Relaxed structures: P-3m1 Ba3MgNb2O9(01-11) on Fd-3m Ge(100)

1 cell of Ba3MgNb2O9(01-11) on 3 of Ge(100), with [2-1-10] along [001]; the film is strained by −1.8% and −1.9% in the plane and +1.6% along its normal. The learned potential PET-MAD placed the film on the substrate, for up to three pairs of terminations. DFT then relaxed up to 6 Å on each side of the interface, with the rest of the substrate held and the rest of the film rigid, and the same atoms of each slab alone.

The interface (15 Ba, 48 Ge, 6 H, 5 Mg, 10 Nb and 45 O atoms), relaxed in r2SCAN+rVV10:
129
Lattice="4.0008 4.0008 0 -8.0016 4.0008 0 0 0 56" pbc="T T F"
H -2.807 2.016 6.541
H -1.188 2.007 6.546
H 1.194 2.016 6.541
H -5.189 6.008 6.546
H -2.807 6.016 6.541
H -1.188 6.008 6.546
Ge -3.996 2.009 7.486
Ge 0.005 2.009 7.486
Ge -3.996 6.01 7.486
Ge 0.003 0.008 8.863
Ge -3.997 4.009 8.863
Ge 0.003 4.009 8.863
Ge -5.998 4.005 10.272
Ge -1.997 4.005 10.272
Ge 2.004 4.005 10.272
Ge -2 2.005 11.693
Ge 2.001 2.005 11.693
Ge -2 6.005 11.693
Ge -4.001 2 13.11
Ge 0 2 13.11
Ge -4.001 6.001 13.11
Ge 0 0 14.524
Ge -4.001 4.001 14.524
Ge 0 4.001 14.524
Ge -6.001 4.001 15.939
Ge -2 4.001 15.939
Ge 2 4.001 15.939
Ge -2 2 17.353
Ge 2 2 17.353
Ge -2 6.001 17.353
Ge -4.001 2 18.768
Ge 0 2 18.768
Ge -4.001 6.001 18.768
Ge 0 0 20.182
Ge -4.001 4.001 20.182
Ge 0 4.001 20.182
Ge -6.001 4.001 21.597
Ge -2 4.001 21.597
Ge 2 4.001 21.597
Ge -2 2 23.011
Ge 2 2 23.011
Ge -2 6.001 23.011
Ge -4.002 2.057 24.418
Ge -4.006 5.945 24.398
Ge 0.005 2.003 24.459
Ge -0.025 4.085 25.817
Ge -3.997 7.914 25.787
Ge -3.987 4.011 25.922
Ge 2 3.98 27.18
Ge -6.054 3.933 27.279
Ge -1.953 4.058 27.393
Ge -1.132 1.96 28.483
Ge 1.445 1.993 28.469
Ge -1.047 6.047 28.686
O -1.437 1.949 30.328
Ba -3.303 3.962 30.729
O -1.534 6.023 30.731
Ba -7.381 4.003 30.794
Ba 0.675 4.026 30.775
O -5.074 5.956 30.997
O -3.378 2.017 32.725
O -1.334 4.019 32.736
O 0.69 1.98 32.784
Nb -5.381 6.038 32.821
Mg -1.341 1.994 32.893
O -5.356 3.974 32.872
O 2.662 3.967 32.864
Nb -1.308 5.943 32.873
O -3.315 5.979 33.002
O -1.263 5.946 34.807
Ba -7.327 3.976 34.935
Ba -3.334 3.98 34.924
Ba 0.665 3.988 34.919
O -1.333 1.992 35.009
O -5.354 5.986 34.956
Nb -1.379 2.03 36.95
O -3.285 1.978 37.02
O 0.676 1.976 37
O -1.308 3.937 37.018
O -5.343 4.018 36.979
O 2.673 3.978 36.999
Nb -5.273 5.923 37.047
O -3.367 5.98 36.979
Mg -1.325 5.977 36.999
O -5.324 5.978 38.978
O -1.322 1.975 39.07
Ba -7.322 3.973 39.07
Ba -3.325 3.974 39.071
Ba 0.677 3.973 39.07
O -1.321 5.973 39.161
O -3.319 1.97 41.142
O 0.64 1.974 41.121
O -1.322 3.973 41.142
O 2.665 4.012 41.122
Mg -5.32 5.972 41.141
Nb -1.373 6.026 41.092
Nb -1.267 1.917 41.19
O -5.303 3.931 41.16
O -3.279 5.973 41.163
O -1.318 1.971 43.121
Ba -7.32 3.969 43.213
Ba -3.318 3.967 43.213
Ba 0.685 3.967 43.212
O -1.317 5.97 43.213
O -5.316 5.967 43.304
Nb -5.364 6.015 45.204
O -3.356 1.972 45.256
Mg -1.311 1.961 45.286
O 0.737 1.952 45.307
O 2.701 3.915 45.305
O -5.315 3.972 45.289
O -1.322 4.007 45.257
Nb -1.255 5.907 45.349
O -3.321 5.964 45.29
O -1.314 5.965 47.268
O -1.296 1.944 47.425
Ba -7.298 3.949 47.429
Ba -3.29 3.941 47.442
Ba 0.673 3.977 47.445
O -5.315 5.969 47.383
Nb -1.351 2.002 49.306
Nb -5.26 5.913 49.306
O -3.233 1.941 49.413
O 0.706 1.955 49.442
O -1.289 3.883 49.416
O -5.321 4.034 49.402
O -3.383 5.969 49.403
Mg -1.307 5.959 49.409
O 2.698 3.946 49.45

The strained slab of P-3m1 Ba3MgNb2O9(01-11) alone (15 Ba, 5 Mg, 10 Nb and 45 O atoms), relaxed in r2SCAN+rVV10:
75
Lattice="4.0008 4.0008 0 -8.0016 4.0008 0 0 0 32" pbc="T T F"
O -1.334 1.975 6.605
Ba -3.228 3.866 6.801
Ba 0.636 4.001 6.811
Ba -7.451 4.088 6.801
O -5.354 5.99 6.797
O -1.375 6.012 6.794
Mg -1.342 1.98 8.747
Nb -5.386 6.024 8.738
O -3.384 1.994 8.768
O 0.698 1.976 8.8
O 2.664 3.941 8.798
O -5.349 4 8.788
O -1.357 4.021 8.769
Nb -1.308 5.947 8.788
O -3.363 5.984 8.788
O -1.358 5.997 10.762
Ba -7.342 3.979 10.885
Ba -3.339 3.978 10.879
Ba 0.639 4 10.867
O -5.35 5.989 10.864
O -1.342 1.98 10.961
Nb -1.398 2.037 12.887
O 0.657 1.982 12.937
O -5.362 4.024 12.916
O 2.654 3.985 12.936
O -3.386 5.987 12.916
Mg -1.344 5.984 12.936
O -3.304 1.984 12.957
O -1.327 3.943 12.955
Nb -5.292 5.929 12.984
O -5.343 5.984 14.916
O -1.342 1.982 15.008
Ba -7.341 3.979 15.007
Ba -3.344 3.981 15.008
Ba 0.658 3.979 15.008
O -1.34 5.979 15.099
Nb -1.392 6.032 17.03
Nb -1.286 1.923 17.127
O -3.338 1.976 17.08
O 0.621 1.98 17.059
O -5.322 3.938 17.098
O -1.341 3.979 17.079
O 2.646 4.019 17.059
Mg -5.34 5.978 17.079
O -3.298 5.979 17.1
O -1.337 1.978 19.058
Ba 0.666 3.973 19.15
Ba -7.34 3.975 19.151
Ba -3.337 3.974 19.15
O -5.335 5.973 19.242
O -1.336 5.977 19.151
Nb -5.383 6.022 21.142
O -3.375 1.978 21.194
Mg -1.33 1.968 21.223
O 0.718 1.958 21.245
O 2.682 3.921 21.243
O -5.334 3.979 21.227
O -1.341 4.013 21.194
O -3.34 5.97 21.227
Nb -1.274 5.913 21.286
O -1.334 5.972 23.206
O -5.334 5.975 23.32
O -1.315 1.95 23.362
Ba -3.309 3.947 23.38
Ba -7.317 3.955 23.366
Ba 0.654 3.983 23.383
Nb -1.37 2.008 25.244
Nb -5.279 5.919 25.244
O -5.34 4.04 25.34
O -3.402 5.975 25.341
Mg -1.326 5.965 25.346
O -3.252 1.947 25.351
O 0.687 1.961 25.38
O -1.308 3.889 25.354
O 2.679 3.952 25.388

The interface (15 Ba, 48 Ge, 6 H, 5 Mg, 10 Nb and 45 O atoms), relaxed in r2SCAN+rVV10:
129
Lattice="4.0008 4.0008 0 -8.0016 4.0008 0 0 0 57.6" pbc="T T F"
H -2.807 2.016 7.262
H -1.188 2.007 7.267
H 1.194 2.016 7.262
H -5.189 6.008 7.267
H -2.807 6.016 7.262
H -1.188 6.008 7.267
Ge -3.996 2.009 8.206
Ge 0.005 2.009 8.206
Ge -3.996 6.01 8.206
Ge 0.003 0.008 9.584
Ge -3.997 4.009 9.584
Ge 0.003 4.009 9.584
Ge -5.998 4.005 10.993
Ge -1.997 4.005 10.993
Ge 2.004 4.005 10.993
Ge -2 2.005 12.414
Ge 2.001 2.005 12.414
Ge -2 6.005 12.414
Ge -4.001 2 13.83
Ge 0 2 13.83
Ge -4.001 6.001 13.83
Ge 0 0 15.245
Ge -4.001 4.001 15.245
Ge 0 4.001 15.245
Ge -6.001 4.001 16.659
Ge -2 4.001 16.659
Ge 2 4.001 16.659
Ge -2 2 18.074
Ge 2 2 18.074
Ge -2 6.001 18.074
Ge -4.001 2 19.488
Ge 0 2 19.488
Ge -4.001 6.001 19.488
Ge 0 0 20.903
Ge -4.001 4.001 20.903
Ge 0 4.001 20.903
Ge -6.001 4.001 22.317
Ge -2 4.001 22.317
Ge 2 4.001 22.317
Ge -2 2 23.732
Ge 2 2 23.732
Ge -2 6.001 23.732
Ge -4.001 2.038 25.136
Ge -3.996 5.958 25.132
Ge 0.003 2.006 25.169
Ge 0.005 4.064 26.547
Ge -3.969 7.945 26.52
Ge -3.933 3.996 26.616
Ge 2.023 3.976 27.943
Ge -5.977 3.971 27.971
Ge -1.919 4.072 28.077
Ge 1.413 1.981 29.169
Ge -1.359 1.977 29.254
Ge -2.482 6.057 29.406
O -1.735 1.938 31.103
O -1.683 6.025 31.156
Nb 0.335 1.983 31.486
Mg -3.719 1.944 31.562
O 0.287 3.859 31.621
O -7.698 4.019 31.639
O -3.667 4.024 31.654
Nb -3.745 5.876 31.7
O -5.612 5.981 31.912
O 0.264 1.963 33.627
Ba -5.662 3.943 33.636
Ba -1.641 3.943 33.578
Ba 2.332 3.985 33.622
O -3.385 5.998 33.572
O -3.643 1.946 33.685
O -5.672 5.969 35.604
Nb 0.416 1.906 35.728
Nb -3.686 2.01 35.651
O -1.636 1.974 35.7
O -3.628 3.915 35.707
O -7.646 4.001 35.691
O 0.382 3.965 35.7
Mg -3.614 5.958 35.702
O -1.575 5.938 35.753
O 0.38 1.961 37.666
O -3.619 1.959 37.758
Ba -5.622 3.958 37.759
Ba -1.62 3.957 37.758
Ba 2.384 3.956 37.758
O -3.618 5.956 37.85
O -1.657 1.958 39.809
Mg 0.384 1.955 39.829
O -7.6 3.915 39.849
O -3.619 3.957 39.83
O 0.368 3.996 39.81
Nb -3.67 6.009 39.78
O -1.616 5.955 39.831
Nb -3.564 1.901 39.877
O -5.576 5.957 39.85
O -3.615 1.955 41.809
Ba -5.615 3.951 41.901
Ba -1.612 3.951 41.9
Ba 2.385 3.953 41.901
O -3.614 5.954 41.901
O 0.389 1.95 41.992
Nb 0.336 2.003 43.923
Mg -3.611 1.949 43.972
O -1.57 1.95 43.993
O 0.408 3.909 43.991
O -7.614 3.951 43.972
O -3.628 3.991 43.952
O -5.611 5.949 43.973
Nb -3.558 5.896 44.02
O -1.652 5.953 43.952
O -3.613 5.952 45.943
O 0.395 1.943 46.041
Ba -5.592 3.931 46.04
Ba -1.616 3.954 46.03
Ba 2.386 3.954 46.022
O -3.599 1.935 46.145
O -1.595 1.942 48.125
Nb -3.647 1.985 48.119
O -3.6 3.909 48.142
O 0.39 3.931 48.124
O -7.62 3.992 48.115
O -1.572 5.936 48.142
O -5.655 5.955 48.114
Nb 0.429 1.91 48.17
Mg -3.614 5.951 48.169
O -3.589 1.923 50.118
O 0.398 1.94 50.113
Ba 2.502 3.839 50.114
Ba -5.588 3.93 50.1
Ba -1.731 4.072 50.113
O -3.625 5.955 50.297

The strained slab of P-3m1 Ba3MgNb2O9(01-11) alone (15 Ba, 5 Mg, 10 Nb and 45 O atoms), relaxed in r2SCAN+rVV10:
75
Lattice="4.0008 4.0008 0 -8.0016 4.0008 0 0 0 32" pbc="T T F"
O -7.618 3.981 6.599
O -5.627 5.973 6.602
Mg -3.615 1.967 6.66
O -1.538 1.957 6.661
O 0.397 3.891 6.659
O -3.633 4.043 6.651
O -1.689 5.986 6.651
Nb 0.341 2.011 6.755
Nb -3.573 5.927 6.757
Ba -5.593 3.945 8.617
Ba -1.629 3.983 8.618
Ba 2.374 3.98 8.635
O -3.633 5.988 8.631
O 0.397 1.957 8.671
O -3.607 1.959 8.799
Nb -3.667 2.02 10.72
O -5.66 5.974 10.749
O -1.599 1.961 10.771
O -3.6 3.92 10.803
O -7.622 4.012 10.75
O 0.392 3.953 10.77
Mg -3.612 5.965 10.784
O -1.567 5.954 10.805
Nb 0.442 1.912 10.863
O 0.396 1.96 12.759
O -3.604 1.958 12.851
Ba -5.607 3.958 12.851
Ba -1.605 3.956 12.851
Ba 2.399 3.956 12.851
O -3.603 5.956 12.942
O -1.642 1.957 14.902
Mg 0.399 1.954 14.922
O -7.585 3.914 14.941
O -3.604 3.956 14.922
O 0.383 3.996 14.902
O -5.561 5.956 14.943
Nb -3.655 6.009 14.873
O -1.601 5.954 14.923
Nb -3.549 1.9 14.97
O -3.6 1.955 16.902
Ba -5.6 3.951 16.994
Ba -1.597 3.95 16.993
Ba 2.4 3.952 16.994
O -3.599 5.954 16.994
O 0.404 1.949 17.085
Nb 0.351 2.002 19.016
O -3.612 3.99 19.045
O -1.636 5.952 19.045
Mg -3.596 1.948 19.065
O -1.555 1.95 19.086
O 0.423 3.909 19.084
O -7.599 3.95 19.065
O -5.596 5.948 19.066
Nb -3.543 5.895 19.113
O -3.598 5.951 21.036
O 0.409 1.943 21.134
Ba -5.577 3.93 21.132
Ba -1.601 3.954 21.123
Ba 2.401 3.954 21.115
O -3.584 1.935 21.237
O -1.58 1.941 23.218
Nb -3.632 1.984 23.212
O -3.585 3.908 23.235
O 0.405 3.931 23.217
O -7.605 3.992 23.207
O -1.557 5.936 23.235
O -5.64 5.954 23.207
Nb 0.444 1.91 23.263
Mg -3.599 5.95 23.262
O -3.574 1.923 25.211
O 0.413 1.939 25.206
Ba 2.517 3.838 25.207
Ba -5.573 3.929 25.193
Ba -1.716 4.072 25.206
O -3.61 5.954 25.39
